Relaxed structures: Fm-3m Pb(110) on P42/mnm GeO2(110)

3 cells of Pb(110) on 3 of GeO2(110), with [1-1-2] along [1-10]; the film is strained by +2.4% and +0.4% in the plane and −1.6% along its normal. The learned potential PET-MAD placed the film on the substrate, for up to three pairs of terminations. DFT then relaxed up to 6 Å on each side of the interface, with the rest of the substrate held and the rest of the film rigid, and the same atoms of each slab alone.

The interface (Ge36O72Pb21), relaxed in r2SCAN+rVV10:
129
Lattice="0 6.2219 0 -8.6258 0 0 0 0 43.2" pbc="T T F"
O -5.753 0.003 6.534
O -2.878 0.003 6.534
O -0.003 0.003 6.534
O -7.189 1.957 7.633
O -4.314 1.957 7.633
O -1.438 1.957 7.633
O -7.19 4.259 7.623
O -4.315 4.259 7.623
O -1.44 4.259 7.623
Ge -7.191 6.22 7.609
Ge -4.315 6.22 7.609
Ge -1.44 6.22 7.609
Ge -5.752 3.109 7.919
Ge -2.877 3.109 7.919
Ge -0.002 3.109 7.919
O -5.75 6.217 8.975
O -2.875 6.217 8.975
O 0 6.217 8.975
O -5.751 3.111 9.716
O -2.876 3.111 9.716
O -0.001 3.111 9.716
Ge -5.751 6.221 10.847
Ge -2.876 6.221 10.847
Ge 0 6.221 10.847
O -7.189 1.223 10.9
O -4.313 1.223 10.9
O -1.438 1.223 10.9
O -7.188 4.997 10.905
O -4.313 4.997 10.905
O -1.438 4.997 10.905
Ge -7.188 3.11 10.955
Ge -4.313 3.11 10.955
Ge -1.438 3.11 10.955
O -5.751 3.111 12.112
O -2.875 3.111 12.112
O 0 3.111 12.112
O -5.751 0 12.803
O -2.875 0 12.803
O 0 0 12.803
Ge -7.188 0 14.013
Ge -4.313 0 14.013
Ge -1.438 0 14.013
O -7.188 1.901 14.013
O -4.313 1.901 14.013
O -1.438 1.901 14.013
Ge -5.751 3.111 14.013
Ge -2.875 3.111 14.013
Ge 0 3.111 14.013
O -7.188 4.321 14.013
O -4.313 4.321 14.013
O -1.438 4.321 14.013
O -5.751 0 15.223
O -2.875 0 15.223
O 0 0 15.223
O -5.751 3.111 15.914
O -2.875 3.111 15.914
O 0 3.111 15.914
Ge -5.751 0 17.124
Ge -2.875 0 17.124
Ge 0 0 17.124
O -7.188 1.21 17.124
O -4.313 1.21 17.124
O -1.438 1.21 17.124
Ge -7.188 3.111 17.124
Ge -4.313 3.111 17.124
Ge -1.438 3.111 17.124
O -7.188 5.012 17.124
O -4.313 5.012 17.124
O -1.438 5.012 17.124
O -5.751 3.111 18.334
O -2.875 3.111 18.334
O 0 3.111 18.334
O -5.751 0 19.025
O -2.875 0 19.025
O 0 0 19.025
Ge -4.313 6.22 20.142
O -7.185 1.897 20.243
O -4.316 1.895 20.231
O -1.445 1.898 20.247
O -7.186 4.321 20.245
O -4.314 4.323 20.228
O -1.446 4.321 20.243
Ge -5.752 3.111 20.255
Ge -2.879 3.109 20.254
Ge -0.002 3.11 20.274
Ge -7.228 6.22 20.253
Ge -1.398 6.221 20.252
O -5.722 6.22 21.393
O -2.903 6.221 21.392
O 0.001 6.221 21.5
O -5.738 3.117 22.163
O -2.891 3.116 22.161
O -0.005 3.116 22.157
Ge -5.75 0.009 23.166
Ge -2.882 6.221 23.166
O -7.1 1.203 23.447
Ge -7.197 3.111 23.449
Ge -4.314 3.114 23.419
Ge -1.434 3.121 23.448
O -4.314 1.166 23.488
O -1.539 1.203 23.457
O -7.095 5.03 23.471
O -1.529 5.031 23.459
O -4.319 5.064 23.496
Ge -0.004 0.007 23.706
O -5.729 3.096 24.604
O -2.9 3.135 24.606
O -0.003 3.113 24.596
Pb -8.6 0.081 26.528
Pb -2.851 2.165 26.739
Pb -5.699 4.159 26.712
Pb -8.592 3.21 27.915
Pb -5.808 1.108 28.12
Pb -2.803 5.227 28.143
Pb -0.136 0.197 29.991
Pb -3.038 2.252 30.088
Pb -5.869 4.355 30.068
Pb -5.892 1.225 31.723
Pb -0.141 3.299 31.723
Pb -3.016 5.373 31.723
Pb -0.139 0.187 33.431
Pb -3.014 2.261 33.431
Pb -5.889 4.335 33.431
Pb -5.897 1.225 35.256
Pb -0.146 3.299 35.256
Pb -3.022 5.373 35.256
Pb -0.138 0.182 36.694
Pb -3.013 2.256 36.694
Pb -5.889 4.33 36.694

The strained slab of Fm-3m Pb(110) alone (Pb21), relaxed in r2SCAN+rVV10:
21
Lattice="0 6.2219 0 -8.6258 0 0 0 0 23.04" pbc="T T F"
Pb -0.14 0.235 6.595
Pb -3.015 2.308 6.595
Pb -5.891 4.382 6.595
Pb -5.89 1.271 7.962
Pb -0.14 3.345 7.962
Pb -3.015 5.419 7.962
Pb -0.137 0.232 9.798
Pb -3.012 2.306 9.798
Pb -5.888 4.38 9.798
Pb -5.892 1.272 11.537
Pb -0.141 3.346 11.537
Pb -3.016 5.42 11.537
Pb -0.139 0.234 13.245
Pb -3.014 2.308 13.245
Pb -5.889 4.381 13.245
Pb -5.897 1.272 15.069
Pb -0.146 3.346 15.069
Pb -3.022 5.42 15.069
Pb -0.138 0.229 16.508
Pb -3.013 2.303 16.508
Pb -5.889 4.377 16.508
